Relaxed crystal structures

YGaSe3 (R3m), relaxed in r2SCAN+rVV10:
{"group": "R3m", "cell": {"a": 4.005, "c": 28.431}, "sites": [["Se", "3a", 0, 0, 0], ["Ga", "3a", 0, 0, 0.7013], ["Se", "3a", 0, 0, 0.7838], ["Y", "3a", 0, 0, 0.5116], ["Se", "3a", 0, 0, 0.2305]]}

GaSbSe3 (R3m), relaxed in r2SCAN+rVV10:
{"group": "R3m", "cell": {"a": 3.952, "c": 29.276}, "sites": [["Se", "3a", 0, 0, 0], ["Ga", "3a", 0, 0, 0.7017], ["Se", "3a", 0, 0, 0.7816], ["Sb", "3a", 0, 0, 0.5104], ["Se", "3a", 0, 0, 0.2315]]}

GaAlSe3 (R3m), relaxed in r2SCAN+rVV10:
{"group": "R3m", "cell": {"a": 3.755, "c": 28.062}, "sites": [["Se", "3a", 0, 0, 0], ["Ga", "3a", 0, 0, 0.7063], ["Se", "3a", 0, 0, 0.79], ["Al", "3a", 0, 0, 0.5105], ["Se", "3a", 0, 0, 0.2214]]}

Ga5Al3Se12 (R3m), relaxed in r2SCAN+rVV10:
{"group": "R3m", "cell": {"a": 7.522, "c": 28.173}, "sites": [["Se", "3a", 0, 0, 0], ["Se", "9b", 0.4996, 0.5004, 0.0011], ["Ga", "3a", 0, 0, 0.7065], ["Ga", "9b", 0.4988, 0.5012, 0.7071], ["Se", "3a", 0, 0, 0.7899], ["Se", "9b", 0.501, 0.499, 0.7902], ["Ga", "3a", 0, 0, 0.5211], ["Al", "9b", 0.5028, 0.4972, 0.5081], ["Se", "3a", 0, 0, 0.2212], ["Se", "9b", 0.5058, 0.4942, 0.2222]]}

GaRhSe3 (R3m), relaxed in r2SCAN+rVV10:
{"group": "R3m", "cell": {"a": 3.779, "c": 26.448}, "sites": [["Se", "3a", 0, 0, 0], ["Ga", "3a", 0, 0, 0.708], ["Se", "3a", 0, 0, 0.7977], ["Rh", "3a", 0, 0, 0.5082], ["Se", "3a", 0, 0, 0.2231]]}

GaIrSe3 (R3m), relaxed in r2SCAN+rVV10:
{"group": "R3m", "cell": {"a": 3.801, "c": 26.252}, "sites": [["Se", "3a", 0, 0, 0], ["Ga", "3a", 0, 0, 0.7077], ["Se", "3a", 0, 0, 0.7986], ["Ir", "3a", 0, 0, 0.5081], ["Se", "3a", 0, 0, 0.223]]}

GaAlSe3 (P-3m1), relaxed in r2SCAN+rVV10:
{"group": "P-3m1", "cell": {"a": 3.756, "c": 19.041}, "sites": [["Se", "2d", "1/3", "2/3", 0.087], ["Ga", "2d", "1/3", "2/3", 0.8533], ["Se", "2d", "1/3", "2/3", 0.7312], ["Al", "2c", 0, 0, 0.3504], ["Se", "2d", "1/3", "2/3", 0.414]]}

GaAlSe3 (Pnma), relaxed in r2SCAN+rVV10:
{"group": "Pnma", "cell": {"a": 10.265, "b": 3.734, "c": 12.463}, "sites": [["Ga", "4c", 0.2329, 0.25, 0.2031], ["Al", "4c", 0.398, 0.25, 0.887], ["Se", "4c", 0.2677, 0.25, 0.3936], ["Se", "4c", 0.4123, 0.25, 0.6788], ["Se", "4c", 0.426, 0.25, 0.0956]]}

GaAlSe3 (Cc), relaxed in r2SCAN+rVV10:
{"group": "Cc", "cell": {"a": 11.671, "b": 6.707, "c": 7.365, "beta": 120.78}, "sites": [["Ga", "4a", 0, 0.0644, 0], ["Al", "4a", 0.3404, 0.0941, 0.0087], ["Se", "4a", 0.1385, 0.1009, 0.3856], ["Se", "4a", 0.4742, 0.0827, 0.3922], ["Se", "4a", 0.7926, 0.0879, 0.3656]]}
